Relaxed structures: P-3m1 Co2AlSi2(01-11) on Fm-3m TiN(100)

4 cells of Co2AlSi2(01-11) on 10 of TiN(100), with [1-213] along [011]; the film is strained by +4.3% and −2.7% in the plane and +0.2% along its normal. The learned potential PET-MAD placed the film on the substrate, for up to three pairs of terminations. DFT then relaxed up to 6 Å on each side of the interface, with the rest of the substrate held and the rest of the film rigid, and the same atoms of each slab alone.

The interface (20 Al, 40 Co, 60 N, 40 Si and 60 Ti atoms), relaxed in r2SCAN+rVV10:
220
Lattice="5.9858 0 0 0 14.9645 0 0 0 38.4" pbc="T T F"
N 0.001 0 6.799
N 2.994 0 6.799
N 0.001 2.993 6.799
N 2.994 2.993 6.799
N 0.001 5.985 6.799
N 2.994 5.985 6.799
N 0.001 8.978 6.799
N 2.994 8.978 6.799
N 0.001 11.971 6.799
N 2.994 11.971 6.799
Ti 1.496 1.494 6.981
Ti 4.489 1.494 6.981
Ti 1.496 4.487 6.981
Ti 4.489 4.487 6.981
Ti 1.496 7.48 6.981
Ti 4.489 7.48 6.981
Ti 1.496 10.473 6.981
Ti 4.489 10.473 6.981
Ti 1.496 13.466 6.981
Ti 4.489 13.466 6.981
N 1.496 1.495 8.962
N 4.489 1.495 8.962
Ti 2.991 2.991 8.982
Ti 5.984 2.991 8.982
N 1.496 4.488 8.962
N 4.489 4.488 8.962
Ti 2.991 5.984 8.982
Ti 5.984 5.984 8.982
N 1.496 7.48 8.962
N 4.489 7.48 8.962
Ti 2.991 8.977 8.982
Ti 5.984 8.977 8.982
N 1.496 10.473 8.962
N 4.489 10.473 8.962
Ti 2.991 11.969 8.982
Ti 5.984 11.969 8.982
N 1.496 13.466 8.962
N 4.489 13.466 8.962
Ti 2.991 14.962 8.982
Ti 5.984 14.962 8.982
N -0.001 -0.001 11.092
N 2.992 -0.001 11.092
Ti 1.494 1.496 11.062
Ti 4.487 1.496 11.062
N -0.001 2.992 11.092
N 2.992 2.992 11.092
Ti 1.494 4.489 11.062
Ti 4.487 4.489 11.062
N -0.001 5.984 11.092
N 2.992 5.984 11.092
Ti 1.494 7.482 11.062
Ti 4.487 7.482 11.062
N -0.001 8.977 11.092
N 2.992 8.977 11.092
Ti 1.494 10.475 11.062
Ti 4.487 10.475 11.062
N -0.001 11.97 11.092
N 2.992 11.97 11.092
Ti 1.494 13.468 11.062
Ti 4.487 13.468 11.062
Ti 2.997 -0.001 13.191
N 1.498 1.497 13.156
N 4.491 1.496 13.186
Ti 0.002 2.994 13.193
Ti 2.999 2.999 13.191
N 1.494 4.493 13.165
N 4.49 4.489 13.169
Ti 2.989 5.992 13.216
Ti 5.975 5.988 13.209
N 1.493 7.481 13.205
N 4.488 7.482 13.206
Ti -0.001 8.966 13.213
Ti 2.995 8.975 13.211
N 1.493 10.467 13.162
N 4.488 10.468 13.171
Ti 2.993 11.971 13.199
Ti 5.978 11.96 13.192
N 1.496 13.465 13.162
N 4.489 13.466 13.181
Ti 5.983 14.957 13.192
N 0.003 -0.001 15.297
N 2.999 0 15.325
Ti 1.513 1.477 15.254
Ti 4.505 1.483 15.306
N 0.008 2.988 15.302
N 2.997 2.99 15.279
Ti 1.484 4.501 15.271
Ti 4.504 4.505 15.277
N 2.988 5.982 15.318
N 2.985 8.968 15.349
Ti 1.5 10.457 15.271
Ti 4.491 10.46 15.285
N 2.989 11.97 15.295
N 5.977 11.972 15.303
Ti 1.477 13.471 15.253
Ti 4.488 13.48 15.294
N 5.976 5.987 15.36
Ti 1.478 7.458 15.354
Ti 4.485 7.487 15.354
N 5.983 8.97 15.352
N 1.534 1.48 17.348
Ti 3.041 2.993 17.332
N 1.477 4.46 17.344
N 1.523 10.511 17.287
N 4.452 10.514 17.342
Ti 2.919 12.013 17.325
N 1.489 13.467 17.343
Ti 0.067 0.011 17.351
Ti 2.943 0.033 17.392
N 4.533 1.492 17.379
Ti 0.093 2.959 17.361
N 4.497 4.458 17.367
Ti 2.955 5.9 17.359
Ti 5.98 11.9 17.391
Ti 5.921 5.887 17.528
N 1.467 7.404 17.526
N 4.473 7.514 17.535
Ti 0.037 9.039 17.457
Ti 3.016 9.108 17.464
N 4.467 13.487 17.46
Co 4.665 1.446 19.271
Si 4.608 13.847 19.319
Si 1.657 6.817 19.519
Al 4.163 7.551 19.579
Si 0.218 10.409 19.728
Co 3.46 5.214 19.837
Co 0.564 12.71 19.758
Si 2.979 3.002 19.856
Co 2.084 8.984 19.955
Al 5.385 3.75 20.115
Al 0.808 0.104 20.154
Al 2.52 11.282 20.152
Co 5.808 6.079 20.58
Co 2.833 13.594 20.614
Co 4.324 9.744 20.704
Co 1.147 2.326 20.77
Si 3.29 0.882 21.07
Si 1.719 4.712 21.123
Si 0.315 8.358 21.131
Si 4.854 12.085 21.115
Si 4.078 5.416 22.069
Si 1.138 12.904 22.077
Si 5.551 1.697 22.158
Si 2.606 9.182 22.167
Co 1.545 0.239 22.425
Co 4.518 7.713 22.371
Co 0.025 4.021 22.456
Co 3.095 11.484 22.458
Al 1.961 2.573 22.92
Al 0.428 6.303 22.913
Al 4.978 10.018 22.925
Al 3.491 13.793 22.884
Co 3.841 1.124 23.382
Co 2.345 4.881 23.399
Co 0.864 8.588 23.416
Co 5.387 12.338 23.382
Si 4.334 3.48 23.802
Si 2.865 7.167 23.789
Si 1.373 10.926 23.787
Si 5.869 14.649 23.806
Si 2.137 0.459 24.762
Si 0.64 4.201 24.762
Si 5.13 7.942 24.762
Si 3.633 11.683 24.762
Co 2.63 2.788 25.158
Co 1.134 6.529 25.158
Co 5.623 10.27 25.158
Co 4.127 14.011 25.158
Al 4.533 1.351 25.634
Al 3.037 5.092 25.634
Al 1.54 8.834 25.634
Al 0.044 12.575 25.634
Co 4.938 3.655 26.112
Co 3.442 7.396 26.112
Co 1.945 11.137 26.112
Co 0.449 14.878 26.112
Si 0.941 2.241 26.504
Si 5.43 5.982 26.504
Si 3.934 9.723 26.504
Si 2.437 13.464 26.504
Si 3.217 3 27.481
Si 1.721 6.741 27.481
Si 0.225 10.482 27.481
Si 4.714 14.223 27.481
Co 5.203 1.581 27.851
Co 3.706 5.322 27.851
Co 2.21 9.063 27.851
Co 0.714 12.804 27.851
Al 1.129 0.15 28.339
Al 5.619 3.891 28.339
Al 4.122 7.632 28.339
Al 2.626 11.373 28.339
Co 1.523 2.451 28.811
Co 0.026 6.192 28.811
Co 4.516 9.933 28.811
Co 3.019 13.674 28.811
Si 3.501 1.031 29.21
Si 2.004 4.772 29.21
Si 0.508 8.514 29.21
Si 4.997 12.255 29.21
Si 5.794 1.802 30.157
Si 4.298 5.543 30.157
Si 2.801 9.284 30.157
Si 1.305 13.025 30.157
Co 1.778 0.361 30.566
Co 0.282 4.102 30.566
Co 4.771 7.843 30.566
Co 3.275 11.584 30.566
Al 2.087 2.619 31.252
Al 0.59 6.36 31.252
Al 5.08 10.101 31.252
Al 3.583 13.842 31.252
Co 4.105 1.219 31.413
Co 2.608 4.96 31.413
Co 1.112 8.702 31.413
Co 5.601 12.443 31.413
Si 4.431 3.504 31.654
Si 2.935 7.245 31.654
Si 1.438 10.986 31.654
Si 5.928 14.727 31.654

The strained slab of P-3m1 Co2AlSi2(01-11) alone (20 Al, 40 Co and 40 Si atoms), relaxed in r2SCAN+rVV10:
100
Lattice="5.9858 0 0 0 14.9645 0 0 0 25.6" pbc="T T F"
Si 3.187 2.956 6.838
Si 1.691 6.697 6.838
Si 0.195 10.438 6.838
Si 4.684 14.179 6.838
Co 5.034 1.494 7.047
Co 3.537 5.235 7.047
Co 2.041 8.976 7.047
Co 0.544 12.717 7.047
Al 1.07 0.098 7.084
Al 5.56 3.839 7.084
Al 4.063 7.58 7.084
Al 2.567 11.321 7.084
Co 1.323 2.332 7.843
Co 5.812 6.073 7.843
Co 4.316 9.815 7.843
Co 2.82 13.556 7.843
Si 3.313 0.898 8.278
Si 1.816 4.639 8.278
Si 0.32 8.38 8.278
Si 4.809 12.121 8.278
Si 5.596 1.661 9.255
Si 4.099 5.403 9.255
Si 2.603 9.144 9.255
Si 1.106 12.885 9.255
Co 1.567 0.24 9.586
Co 0.07 3.981 9.586
Co 4.559 7.722 9.586
Co 3.063 11.463 9.586
Al 1.977 2.545 10.081
Al 0.481 6.286 10.081
Al 4.97 10.027 10.081
Al 3.474 13.768 10.081
Co 3.875 1.11 10.576
Co 2.379 4.851 10.576
Co 0.882 8.592 10.576
Co 5.371 12.333 10.576
Si 4.371 3.43 10.946
Si 2.875 7.171 10.946
Si 1.378 10.912 10.946
Si 5.868 14.653 10.946
Si 2.149 0.447 11.927
Si 0.653 4.188 11.927
Si 5.142 7.929 11.927
Si 3.645 11.671 11.927
Co 2.642 2.776 12.323
Co 1.146 6.517 12.323
Co 5.635 10.258 12.323
Co 4.139 13.999 12.323
Al 4.545 1.339 12.799
Al 3.049 5.08 12.799
Al 1.552 8.821 12.799
Al 0.056 12.562 12.799
Co 4.95 3.642 13.277
Co 3.454 7.384 13.277
Co 1.957 11.125 13.277
Co 0.461 14.866 13.277
Si 0.953 2.229 13.669
Si 5.442 5.97 13.669
Si 3.946 9.711 13.669
Si 2.449 13.452 13.669
Si 3.23 2.987 14.646
Si 1.733 6.729 14.646
Si 0.237 10.47 14.646
Si 4.726 14.211 14.646
Co 5.215 1.568 15.016
Co 3.719 5.309 15.016
Co 2.222 9.051 15.016
Co 0.726 12.792 15.016
Al 1.141 0.138 15.504
Al 5.631 3.879 15.504
Al 4.134 7.62 15.504
Al 2.638 11.361 15.504
Co 1.535 2.439 15.976
Co 0.039 6.18 15.976
Co 4.528 9.921 15.976
Co 3.031 13.662 15.976
Si 3.513 1.019 16.375
Si 2.017 4.76 16.375
Si 0.52 8.501 16.375
Si 5.01 12.242 16.375
Si 5.806 1.79 17.322
Si 4.31 5.531 17.322
Si 2.813 9.272 17.322
Si 1.317 13.013 17.322
Co 1.79 0.348 17.731
Co 0.294 4.09 17.731
Co 4.783 7.831 17.731
Co 3.287 11.572 17.731
Al 2.099 2.607 18.417
Al 0.602 6.348 18.417
Al 5.092 10.089 18.417
Al 3.595 13.83 18.417
Co 4.117 1.207 18.578
Co 2.62 4.948 18.578
Co 1.124 8.689 18.578
Co 5.613 12.43 18.578
Si 4.444 3.491 18.819
Si 2.947 7.232 18.819
Si 1.451 10.974 18.819
Si 5.94 14.715 18.819
